Relaxed structures from a DFT study of Mg on Ru's site at the top of the slip by 1/3[1-100] on (0001) in Ru (P63/mmc)

They can include metastable forms and reference structures, such as a clean host or a free molecule. Learned potentials proposed many of the starting structures, and made any amorphous part.

A guest at one site (MgRu119), relaxed in r2SCAN with the slip held:
120
Lattice="8.1128 -4.6839 0 0 9.3679 0 0 0.8743 21.4274" pbc="T T T"
Ru 5.409 -1.563 0.986
Ru 1.352 0.779 0.995
Ru 4.056 0.779 0.995
Ru 6.762 0.78 0.989
Ru 0 3.121 1
Ru 2.704 3.124 0.983
Ru 5.408 3.121 1
Ru 8.112 3.121 0.986
Ru 1.351 5.467 0.99
Ru 4.058 5.467 0.99
Ru 6.759 5.464 0.989
Ru 2.704 7.809 0.999
Ru 4.056 -0.782 3.13
Ru 6.766 -0.786 3.143
Ru 0 1.562 3.123
Ru 2.704 1.564 3.148
Ru 5.408 1.562 3.123
Ru 8.111 1.564 3.133
Ru 1.348 3.904 3.123
Ru 4.061 3.904 3.123
Ru 6.755 3.898 3.143
Ru 5.41 6.247 3.133
Ru 2.704 6.251 3.135
Ru 1.353 8.585 3.13
Ru 5.41 -1.559 5.245
Ru 1.354 0.776 5.235
Ru 4.055 0.776 5.235
Ru 6.761 0.774 5.243
Ru 2.704 3.143 5.211
Ru 8.111 3.125 5.245
Ru 1.35 5.466 5.243
Ru 4.059 5.466 5.243
Ru 6.76 5.458 5.243
Ru 0.02 3.114 5.272
Ru 5.389 3.114 5.272
Ru 2.704 7.82 5.261
Ru 8.109 1.567 7.332
Ru 2.704 6.237 7.332
Ru 5.412 6.251 7.332
Ru 8.039 -3.139 7.351
Ru 4.078 -0.826 7.394
Ru 6.766 -0.792 7.361
Ru 5.483 1.545 7.351
Ru 6.756 3.892 7.361
Ru 1.309 3.964 7.389
Ru 4.1 3.964 7.389
Ru 1.331 8.542 7.394
Mg 2.704 1.582 7.462
Ru 2.704 3.955 9.633
Ru 6.767 -3.022 9.672
Ru 2.704 -0.685 9.668
Ru 5.408 -0.679 9.678
Ru 8.106 -0.697 9.674
Ru 1.295 1.662 9.714
Ru 4.113 1.662 9.714
Ru 6.755 1.662 9.672
Ru 5.415 3.987 9.674
Ru 1.364 6.347 9.652
Ru 4.045 6.347 9.652
Ru 0 8.689 9.678
Ru 5.403 -2.25 11.773
Ru 8.111 -2.244 11.774
Ru 1.353 0.088 11.785
Ru 4.055 0.088 11.785
Ru 6.762 0.094 11.781
Ru 2.704 2.436 11.766
Ru 5.41 2.44 11.774
Ru 1.358 4.78 11.764
Ru 4.051 4.78 11.764
Ru 6.759 4.778 11.781
Ru 0.005 7.118 11.773
Ru 2.704 7.121 11.763
Ru 6.758 -3.028 13.891
Ru 2.704 -0.689 13.896
Ru 5.409 -0.688 13.889
Ru 1.355 1.655 13.896
Ru 4.053 1.655 13.896
Ru 6.763 1.656 13.891
Ru 0.004 4 13.89
Ru 2.704 3.995 13.881
Ru 5.405 4 13.89
Ru 1.353 6.338 13.89
Ru 4.056 6.338 13.89
Ru 0 8.68 13.889
Ru 5.408 -2.249 16.035
Ru 8.112 -2.247 16.03
Ru 1.352 0.093 16.037
Ru 4.057 0.093 16.037
Ru 6.761 0.092 16.036
Ru 2.704 2.437 16.039
Ru 5.409 2.437 16.03
Ru 1.352 4.777 16.037
Ru 4.057 4.777 16.037
Ru 6.76 4.776 16.036
Ru 0 7.119 16.035
Ru 2.704 7.12 16.033
Ru 6.762 -3.029 18.166
Ru 2.704 -0.686 18.167
Ru 5.408 -0.687 18.164
Ru 1.353 1.655 18.164
Ru 4.056 1.655 18.164
Ru 6.76 1.655 18.166
Ru 0.001 3.996 18.167
Ru 2.704 3.998 18.155
Ru 5.407 3.996 18.167
Ru 1.351 6.339 18.166
Ru 4.058 6.339 18.166
Ru 0 8.681 18.164
Ru 5.409 -2.248 20.286
Ru 1.353 0.094 20.285
Ru 4.056 0.094 20.285
Ru 6.763 0.093 20.288
Ru 0.002 2.437 20.281
Ru 2.704 2.437 20.302
Ru 5.406 2.437 20.281
Ru 1.352 4.775 20.285
Ru 4.056 4.775 20.285
Ru 6.759 4.777 20.288
Ru 0 7.12 20.286
Ru 2.704 7.122 20.282

A guest at one site (MgRu119), relaxed in r2SCAN with the slip held:
120
Lattice="8.1128 -4.6839 0 0 9.3679 0 0 0.8743 21.4274" pbc="T T T"
Ru 5.405 -1.559 0.993
Ru 8.111 -1.552 0.981
Ru 1.352 0.78 1.01
Ru 4.064 0.776 0.98
Ru 6.759 0.781 0.988
Ru 2.706 3.132 0.981
Ru 5.412 3.125 0.993
Ru 8.105 3.117 0.98
Ru 1.352 5.461 0.997
Ru 4.058 5.465 0.988
Ru 6.753 5.46 0.98
Ru 2.712 7.801 0.98
Ru 8.102 -3.12 3.082
Ru 4.048 -0.778 3.145
Ru 6.757 -0.777 3.132
Ru 2.715 1.564 3.082
Ru 5.408 1.562 3.134
Ru 1.352 3.893 3.143
Ru 4.06 3.907 3.132
Ru 6.769 3.906 3.145
Ru 0 6.244 3.132
Ru 2.705 6.244 3.132
Ru 5.409 6.246 3.134
Ru 1.352 8.581 3.087
Ru 1.352 5.463 5.248
Ru 5.412 -1.564 5.254
Ru 8.101 -1.54 5.257
Mg 1.352 0.798 5.293
Ru 4.071 0.769 5.261
Ru 6.761 0.785 5.258
Ru 2.716 3.144 5.257
Ru 5.405 3.12 5.254
Ru 8.107 3.104 5.261
Ru 4.056 5.469 5.258
Ru 6.746 5.453 5.261
Ru 2.71 7.788 5.261
Ru 4.048 -0.794 7.35
Ru 1.352 3.897 7.337
Ru 6.769 3.89 7.35
Ru 8.048 -3.108 7.438
Ru 6.758 -0.766 7.356
Ru 2.769 1.576 7.438
Ru 5.398 1.56 7.362
Ru 4.059 3.918 7.356
Ru 0.022 6.236 7.358
Ru 2.682 6.236 7.358
Ru 5.419 6.244 7.362
Ru 1.352 8.585 7.472
Ru 1.352 1.618 9.647
Ru 6.758 -3.02 9.674
Ru 2.738 -0.694 9.694
Ru 5.396 -0.684 9.664
Ru 4.059 1.664 9.674
Ru 6.766 1.653 9.669
Ru 0.016 4 9.663
Ru 2.688 4 9.663
Ru 5.421 4 9.664
Ru 8.079 3.99 9.694
Ru 4.051 6.337 9.669
Ru 1.352 6.362 9.669
Ru 5.403 -2.247 11.778
Ru 1.352 0.092 11.776
Ru 4.061 0.101 11.776
Ru 6.764 0.089 11.764
Ru 0.006 2.437 11.773
Ru 2.699 2.437 11.773
Ru 5.414 2.437 11.778
Ru 8.109 2.432 11.779
Ru 1.352 4.778 11.766
Ru 4.053 4.773 11.764
Ru 6.756 4.785 11.776
Ru 2.709 7.116 11.779
Ru 6.762 -3.027 13.889
Ru 2.706 -0.687 13.894
Ru 5.409 -0.684 13.889
Ru 1.352 1.652 13.894
Ru 4.055 1.657 13.889
Ru 6.76 1.651 13.89
Ru 0.001 3.998 13.888
Ru 2.703 3.998 13.888
Ru 5.408 3.999 13.889
Ru 8.111 3.997 13.894
Ru 1.352 6.337 13.891
Ru 4.058 6.335 13.89
Ru 5.408 -2.249 16.034
Ru 1.352 0.092 16.032
Ru 4.056 0.095 16.034
Ru 6.761 0.093 16.031
Ru 0 2.436 16.03
Ru 2.704 2.436 16.03
Ru 5.409 2.435 16.034
Ru 8.111 2.436 16.034
Ru 1.352 4.778 16.032
Ru 4.056 4.777 16.031
Ru 6.761 4.778 16.034
Ru 2.706 7.12 16.034
Ru 6.764 -3.03 18.16
Ru 2.704 -0.686 18.16
Ru 5.407 -0.685 18.164
Ru 1.352 1.655 18.172
Ru 4.053 1.654 18.16
Ru 6.76 1.655 18.166
Ru 0.001 3.996 18.159
Ru 2.703 3.996 18.159
Ru 5.41 3.999 18.164
Ru 1.352 6.337 18.162
Ru 4.057 6.339 18.166
Ru 0 8.682 18.16
Ru 5.408 -2.249 20.282
Ru 1.352 0.093 20.29
Ru 4.055 0.095 20.292
Ru 6.761 0.094 20.281
Ru 0.001 2.437 20.288
Ru 2.703 2.437 20.288
Ru 5.409 2.435 20.282
Ru 1.352 4.776 20.292
Ru 4.056 4.778 20.281
Ru 6.762 4.779 20.292
Ru -0.001 7.118 20.281
Ru 2.705 7.118 20.281

A guest at one site (MgRu119), relaxed in r2SCAN with the slip held:
120
Lattice="8.1128 -4.6839 0 0 9.3679 0 0 0.8743 21.4274" pbc="T T T"
Ru 1.338 0.772 0.937
Ru 4.071 0.772 0.937
Ru 2.704 3.141 0.941
Ru 5.411 -1.561 0.988
Ru 6.76 0.778 0.986
Ru 0.007 3.117 1.002
Ru 5.401 3.117 1.002
Ru 8.11 3.123 0.988
Ru 1.354 5.467 0.987
Ru 4.055 5.467 0.987
Ru 6.761 5.462 0.986
Ru 2.704 7.814 1
Ru 8.081 -3.118 3.141
Ru 4.069 -0.808 3.14
Ru 6.759 -0.78 3.142
Mg 2.704 1.559 3.113
Ru 5.44 1.565 3.141
Ru 1.333 3.928 3.138
Ru 4.076 3.928 3.138
Ru 6.762 3.904 3.142
Ru 0 6.244 3.141
Ru 2.704 6.244 3.138
Ru 5.409 6.244 3.141
Ru 1.34 8.56 3.14
Ru 5.413 -1.563 5.266
Ru 1.35 0.777 5.312
Ru 4.059 0.777 5.312
Ru 6.763 0.776 5.267
Ru 0.009 3.12 5.255
Ru 2.704 3.125 5.303
Ru 5.399 3.12 5.255
Ru 8.108 3.121 5.266
Ru 1.355 5.472 5.262
Ru 4.053 5.472 5.262
Ru 6.759 5.46 5.267
Ru 2.704 7.816 5.252
Ru 8.098 -3.121 7.377
Ru 4.065 -0.79 7.382
Ru 6.759 -0.789 7.359
Ru 2.704 1.57 7.36
Ru 5.424 1.563 7.377
Ru 8.11 1.556 7.365
Ru 1.354 3.918 7.377
Ru 4.055 3.918 7.377
Ru 6.762 3.895 7.359
Ru 5.412 6.24 7.365
Ru 2.704 6.251 7.356
Ru 1.344 8.578 7.382
Ru 6.753 -3.025 9.676
Ru 2.704 -0.692 9.67
Ru 5.412 -0.678 9.671
Ru 8.112 -0.692 9.671
Ru 1.354 1.652 9.673
Ru 4.055 1.652 9.673
Ru 6.768 1.659 9.676
Ru 2.704 3.988 9.662
Ru 5.409 3.992 9.671
Ru 8.109 4.006 9.671
Ru 1.349 6.342 9.666
Ru 4.06 6.342 9.666
Ru 5.407 -2.247 11.773
Ru 1.353 0.093 11.775
Ru 4.055 0.093 11.775
Ru 6.763 0.094 11.775
Ru 0.002 2.435 11.773
Ru 2.704 2.436 11.774
Ru 5.407 2.435 11.773
Ru 1.352 4.777 11.769
Ru 4.056 4.777 11.769
Ru 6.758 4.778 11.775
Ru 0.001 7.121 11.773
Ru 2.704 7.119 11.772
Ru 6.761 -3.028 13.888
Ru 2.704 -0.688 13.89
Ru 5.409 -0.687 13.888
Ru 1.353 1.655 13.887
Ru 4.056 1.655 13.887
Ru 6.761 1.656 13.888
Ru 0.002 3.997 13.888
Ru 2.704 3.998 13.882
Ru 5.407 3.997 13.888
Ru 1.352 6.338 13.888
Ru 4.057 6.338 13.888
Ru 0 8.681 13.888
Ru 5.409 -2.248 16.032
Ru 1.352 0.094 16.028
Ru 4.056 0.094 16.028
Ru 6.762 0.093 16.032
Ru 0.002 2.437 16.026
Ru 2.704 2.435 16.043
Ru 5.407 2.437 16.026
Ru 1.352 4.777 16.026
Ru 4.056 4.777 16.026
Ru 6.759 4.777 16.032
Ru 0 7.119 16.032
Ru 2.704 7.121 16.03
Ru 6.76 -3.029 18.16
Ru 2.704 -0.686 18.166
Ru 5.409 -0.687 18.16
Ru 1.351 1.654 18.162
Ru 4.057 1.654 18.162
Ru 6.762 1.655 18.16
Ru 0.002 3.996 18.167
Ru 2.704 3.998 18.16
Ru 5.406 3.996 18.167
Ru 1.352 6.34 18.16
Ru 4.057 6.34 18.16
Ru -0.001 8.681 18.16
Ru 5.408 -2.248 20.282
Ru 8.106 -2.244 20.275
Ru 1.353 0.085 20.277
Ru 4.056 0.085 20.277
Ru 6.764 0.091 20.289
Ru 2.704 2.437 20.3
Ru 5.415 2.44 20.275
Ru 1.344 4.782 20.275
Ru 4.064 4.782 20.275
Ru 6.757 4.775 20.289
Ru 0 7.12 20.282
Ru 2.704 7.123 20.286

A guest at one site (MgRu119), relaxed in r2SCAN with the slip held:
120
Lattice="8.1128 -4.6839 0 0 9.3679 0 0 0.8743 21.4274" pbc="T T T"
Ru 5.41 -1.563 0.994
Ru 8.102 -1.529 0.993
Mg 1.352 0.78 1
Ru 4.092 0.775 0.994
Ru 6.761 0.781 0.995
Ru 5.408 3.121 0.994
Ru 8.092 3.095 0.994
Ru 2.715 3.155 0.993
Ru 1.352 5.467 0.995
Ru 4.056 5.465 0.995
Ru 6.725 5.459 0.994
Ru 2.725 7.779 0.994
Ru 4.045 -0.773 3.136
Ru 6.757 -0.782 3.146
Ru 5.41 1.563 3.148
Ru 1.352 3.894 3.136
Ru 4.06 3.902 3.146
Ru 6.772 3.911 3.136
Ru 0 6.244 3.148
Ru 2.704 6.244 3.148
Ru 5.407 6.247 3.148
Ru 8.102 -3.116 3.19
Ru 2.715 1.568 3.19
Ru 1.352 8.57 3.191
Ru 5.405 -1.558 5.257
Ru 8.112 -1.552 5.267
Ru 1.352 0.78 5.26
Ru 4.059 0.776 5.272
Ru 6.761 0.779 5.264
Ru 2.705 3.132 5.267
Ru 5.412 3.126 5.257
Ru 8.105 3.117 5.275
Ru 1.352 5.464 5.254
Ru 4.057 5.463 5.264
Ru 6.758 5.46 5.272
Ru 2.712 7.801 5.275
Ru 8.109 -3.113 7.37
Ru 4.05 -0.777 7.363
Ru 6.758 -0.782 7.367
Ru 2.708 1.571 7.37
Ru 5.411 1.559 7.366
Ru 1.352 3.9 7.352
Ru 4.059 3.902 7.367
Ru 6.767 3.907 7.363
Ru 0.001 6.238 7.37
Ru 2.703 6.238 7.37
Ru 5.406 6.243 7.366
Ru 1.352 8.585 7.371
Ru 6.759 -3.03 9.667
Ru 2.704 -0.686 9.672
Ru 5.41 -0.687 9.665
Ru 1.352 1.645 9.671
Ru 4.058 1.654 9.667
Ru 6.761 1.658 9.67
Ru 0 3.997 9.664
Ru 2.704 3.997 9.664
Ru 5.407 3.997 9.665
Ru 1.352 6.343 9.668
Ru 4.056 6.342 9.67
Ru 0 8.682 9.672
Ru 5.41 -2.248 11.769
Ru 1.352 0.093 11.77
Ru 4.056 0.093 11.77
Ru 6.763 0.093 11.767
Ru 0.001 2.437 11.765
Ru 2.703 2.437 11.765
Ru 5.408 2.436 11.769
Ru 1.352 4.777 11.768
Ru 4.054 4.777 11.767
Ru 6.761 4.777 11.77
Ru 0 7.12 11.771
Ru 2.705 7.12 11.771
Ru 6.763 -3.03 13.881
Ru 2.705 -0.686 13.883
Ru 5.407 -0.686 13.884
Ru 1.352 1.656 13.9
Ru 4.054 1.654 13.881
Ru 6.76 1.655 13.886
Ru 0.003 3.996 13.881
Ru 2.702 3.996 13.881
Ru 5.41 3.998 13.884
Ru 8.112 3.998 13.883
Ru 1.352 6.337 13.884
Ru 4.057 6.339 13.886
Ru 5.407 -2.249 16.026
Ru 1.352 0.091 16.028
Ru 4.055 0.095 16.036
Ru 6.76 0.095 16.026
Ru -0.001 2.437 16.029
Ru 2.705 2.437 16.029
Ru 5.41 2.435 16.026
Ru 1.352 4.778 16.035
Ru 4.057 4.779 16.026
Ru 6.762 4.779 16.036
Ru -0.001 7.118 16.027
Ru 2.705 7.118 16.027
Ru 6.755 -3.034 18.15
Ru 2.712 -0.691 18.152
Ru 5.406 -0.685 18.167
Ru 4.062 1.65 18.15
Ru 1.352 1.655 18.174
Ru 6.761 1.655 18.161
Ru 0.001 4.005 18.15
Ru 2.704 4.005 18.15
Ru 5.411 3.999 18.167
Ru 8.105 3.993 18.152
Ru 1.352 6.337 18.167
Ru 4.056 6.339 18.161
Ru 8.101 -2.241 20.238
Ru 1.352 0.08 20.239
Ru 2.716 2.443 20.238
Ru 5.408 -2.246 20.281
Ru 4.047 0.099 20.298
Ru 6.757 0.093 20.28
Ru 5.409 2.438 20.281
Ru 1.352 4.768 20.293
Ru 4.06 4.777 20.28
Ru 6.77 4.783 20.298
Ru 0.003 7.116 20.28
Ru 2.702 7.116 20.28

A guest at one site (MgRu119), relaxed in r2SCAN with the slip held:
120
Lattice="8.1128 -4.6839 0 0 9.3679 0 0 0.8743 21.4274" pbc="T T T"
Ru 5.405 -1.558 0.993
Ru 8.112 -1.552 1.008
Ru 1.352 0.78 0.983
Ru 4.063 0.777 1.01
Ru 6.76 0.78 1
Ru 2.705 3.132 1.008
Ru 5.412 3.126 0.993
Ru 8.105 3.117 1.009
Ru 1.352 5.461 0.993
Ru 4.057 5.464 1
Ru 6.754 5.461 1.01
Ru 2.712 7.801 1.009
Ru 4.053 -0.781 3.138
Ru 6.76 -0.778 3.146
Ru 0 1.562 3.141
Ru 2.704 1.562 3.141
Ru 5.409 1.56 3.148
Ru 8.112 1.56 3.145
Ru 1.352 3.902 3.137
Ru 4.057 3.905 3.146
Ru 6.764 3.903 3.138
Ru 2.706 6.244 3.145
Ru 5.408 6.244 3.148
Ru 1.352 8.586 3.144
Ru 5.407 -1.56 5.26
Ru 8.112 -1.562 5.261
Ru 1.352 0.783 5.253
Ru 4.052 0.778 5.265
Ru 6.76 0.783 5.26
Ru 2.705 3.122 5.261
Ru 5.41 3.124 5.26
Ru 1.352 5.463 5.26
Ru 4.057 5.467 5.26
Ru 6.765 5.462 5.265
Ru 0.003 7.806 5.266
Ru 2.702 7.806 5.266
Ru 8.103 -3.118 7.367
Ru 4.056 -0.785 7.362
Ru 6.761 -0.778 7.361
Ru 2.714 1.566 7.367
Ru 5.401 1.56 7.363
Ru 1.352 3.902 7.356
Ru 4.056 3.906 7.361
Ru 6.761 3.898 7.362
Ru 0.006 6.24 7.363
Ru 2.698 6.24 7.363
Ru 5.416 6.244 7.363
Ru 1.352 8.596 7.372
Ru 6.759 -3.03 9.66
Ru 2.705 -0.686 9.66
Ru 5.406 -0.682 9.664
Ru 1.352 1.646 9.672
Ru 4.058 1.654 9.66
Ru 6.76 1.656 9.665
Ru 0.002 3.995 9.655
Ru 2.702 3.995 9.655
Ru 5.411 4.002 9.664
Ru 8.112 3.998 9.66
Ru 1.352 6.341 9.664
Ru 4.057 6.34 9.665
Ru 5.408 -2.247 11.764
Ru 1.352 0.09 11.77
Ru 4.057 0.095 11.77
Ru 6.762 0.093 11.762
Ru 0.001 2.435 11.766
Ru 2.703 2.435 11.766
Ru 5.409 2.437 11.764
Ru 1.352 4.779 11.767
Ru 4.056 4.777 11.762
Ru 6.761 4.779 11.77
Ru 0 7.119 11.766
Ru 2.705 7.119 11.766
Ru 6.754 -3.033 13.873
Ru 2.714 -0.69 13.875
Ru 5.406 -0.684 13.888
Ru 1.352 1.654 13.9
Ru 4.063 1.651 13.873
Ru 6.76 1.653 13.88
Ru 0.001 4.006 13.872
Ru 2.703 4.006 13.872
Ru 5.411 4 13.888
Ru 8.103 3.994 13.875
Ru 1.352 6.335 13.889
Ru 4.057 6.337 13.88
Ru 5.409 -2.246 16.026
Ru 8.098 -2.241 15.974
Ru 1.352 0.076 15.976
Ru 4.049 0.099 16.04
Ru 6.758 0.093 16.029
Ru 2.719 2.443 15.974
Ru 5.408 2.438 16.026
Ru 1.352 4.771 16.039
Ru 4.059 4.777 16.029
Ru 6.768 4.783 16.04
Ru 0.001 7.118 16.027
Ru 2.703 7.118 16.027
Ru 6.733 -3.033 18.166
Ru 2.722 -0.709 18.167
Ru 5.41 -0.689 18.167
Ru 8.104 -0.661 18.164
Mg 1.352 1.656 18.154
Ru 4.084 1.651 18.166
Ru 6.761 1.655 18.166
Ru 2.714 4.023 18.164
Ru 5.407 3.995 18.167
Ru 8.096 3.975 18.167
Ru 1.352 6.342 18.168
Ru 4.056 6.339 18.166
Ru 5.407 -2.246 20.296
Ru 8.102 -2.243 20.343
Ru 1.352 0.082 20.343
Ru 4.048 0.099 20.283
Ru 6.758 0.095 20.295
Ru 2.715 2.441 20.343
Ru 5.41 2.438 20.296
Ru 1.352 4.768 20.282
Ru 4.059 4.779 20.295
Ru 6.769 4.783 20.283
Ru 0.001 7.116 20.296
Ru 2.703 7.116 20.296
